Relaxed structures: P6/mmm MgB2(0001) on Pm-3m TmTl(111)

3 cells of MgB2(0001) on 1 of TmTl(111), with [01-10] along [10-1]; the film is strained by −1.3% and −1.3% in the plane and +0.4% along its normal. The learned potential PET-MAD placed the film on the substrate, for up to three pairs of terminations. DFT then relaxed up to 6 Å on each side of the interface, with the rest of the substrate held and the rest of the film rigid, and the same atoms of each slab alone.

The interface (24 B, 12 Mg, 6 Tl and 6 Tm atoms), relaxed in r2SCAN+rVV10:
48
Lattice="5.243 0 0 -2.6215 4.5405 0 0 0 40.32" pbc="T T F"
Tm 0.002 0.001 7.374
Tl 0.002 3.027 7.897
Tm 2.622 1.512 9.292
Tl 0.001 0.001 10.491
Tm -0.001 3.025 11.502
Tl 2.621 1.514 12.659
Tm 0 0 13.729
Tl 0.004 3.025 14.906
Tm 2.633 1.508 15.895
Tl 5.239 0.003 16.966
Tl 2.637 1.505 18.821
Tm 0.015 3.019 18.791
B -0.858 1.506 20.78
B 0.873 1.527 20.791
B -1.72 3.036 20.793
B 1.736 3.021 20.791
B -0.867 4.514 20.793
B 0.889 4.531 20.781
Mg 2.631 1.508 22.532
Mg -2.615 4.537 22.528
Mg 0.01 3.022 22.566
B 3.511 0.01 24.313
B 0.891 1.511 24.315
B 4.368 1.495 24.313
B -1.743 3.03 24.316
B 1.76 3.014 24.315
B -0.873 4.537 24.316
Mg 2.63 1.509 26.093
Mg 0.008 3.023 26.093
Mg -2.613 4.536 26.093
B -0.866 1.509 27.845
B 0.882 1.509 27.845
B -1.739 3.023 27.845
B 1.756 3.023 27.845
B -0.866 4.536 27.845
B 0.882 4.536 27.845
Mg 2.629 1.512 29.541
Mg 0.007 3.026 29.541
Mg -2.614 4.539 29.541
B -0.865 1.51 31.283
B 0.882 1.51 31.282
B -1.739 3.023 31.282
B 1.756 3.024 31.283
B -0.865 4.537 31.283
B 0.882 4.537 31.282
Mg 2.631 1.511 32.961
Mg 0.009 3.024 32.961
Mg -2.612 4.538 32.961

The strained slab of P6/mmm MgB2(0001) alone (24 B and 12 Mg atoms), relaxed in r2SCAN+rVV10:
36
Lattice="5.243 0 0 -2.6215 4.5405 0 0 0 25.6" pbc="T T F"
B 1.756 0.004 6.678
B -0.867 1.518 6.678
B 0.876 1.507 6.678
B 1.755 3.031 6.678
B 3.497 3.021 6.678
B 0.876 4.534 6.678
Mg 2.626 1.512 8.412
Mg 0.005 3.026 8.412
Mg -2.617 4.539 8.412
B -0.869 1.512 10.177
B 0.878 1.512 10.177
B -1.742 3.025 10.177
B 1.754 3.026 10.177
B -0.869 4.54 10.177
B 0.878 4.538 10.177
Mg 2.627 1.512 11.94
Mg 0.005 3.025 11.94
Mg -2.616 4.539 11.94
B -0.869 1.512 13.692
B 0.879 1.512 13.692
B -1.742 3.025 13.692
B 1.753 3.025 13.692
B -0.869 4.539 13.692
B 0.879 4.539 13.692
Mg 0.004 0.001 15.388
Mg 2.626 1.515 15.388
Mg 0.004 3.028 15.388
B -0.868 1.513 17.13
B 0.879 1.512 17.129
B -1.742 3.026 17.129
B 1.753 3.026 17.13
B -0.868 4.54 17.13
B 0.879 4.539 17.129
Mg 0.006 0 18.808
Mg 2.627 1.513 18.808
Mg 0.006 3.027 18.808

The interface (24 B, 12 Mg, 6 Tl and 6 Tm atoms), relaxed in r2SCAN+rVV10:
48
Lattice="5.243 0 0 -2.6215 4.5405 0 0 0 40.32" pbc="T T F"
Tl 0.002 3.034 7.274
Tm 2.623 1.516 8.215
Tl 5.239 0 9.123
Tm -0.003 3.026 10.472
Tl 2.622 1.516 11.539
Tm 0 0 12.668
Tl 0 3.027 13.738
Tm 2.604 1.524 14.774
Tl 5.229 0.009 15.903
Tm -0.024 3.044 16.921
Tl 2.605 1.527 18.162
Tm 5.237 0.009 19.137
B 3.518 0.004 21.012
B -0.862 1.5 21.011
B 0.902 1.521 20.986
B -1.717 3.024 20.982
B 1.761 3.007 20.986
B -0.851 4.525 20.982
Mg 2.64 1.509 22.722
Mg 0.021 3.021 22.726
Mg -2.607 4.538 22.767
B 3.512 0.008 24.535
B -0.867 1.504 24.535
B 0.895 1.525 24.529
B -1.724 3.032 24.532
B 1.753 3.012 24.529
B -0.861 4.526 24.532
Mg 2.636 1.512 26.307
Mg 0.014 3.025 26.307
Mg -2.607 4.539 26.307
B -0.86 1.512 28.059
B 0.888 1.512 28.059
B -1.734 3.025 28.059
B 1.762 3.025 28.059
B -0.86 4.539 28.059
B 0.888 4.539 28.059
Mg 0.013 0.002 29.755
Mg 2.635 1.515 29.755
Mg 0.013 3.029 29.755
B -0.859 1.513 31.497
B 0.888 1.513 31.496
B -1.733 3.026 31.496
B 1.762 3.026 31.497
B -0.859 4.54 31.497
B 0.888 4.54 31.496
Mg 0.015 0 33.175
Mg 2.636 1.513 33.175
Mg 0.015 3.027 33.175
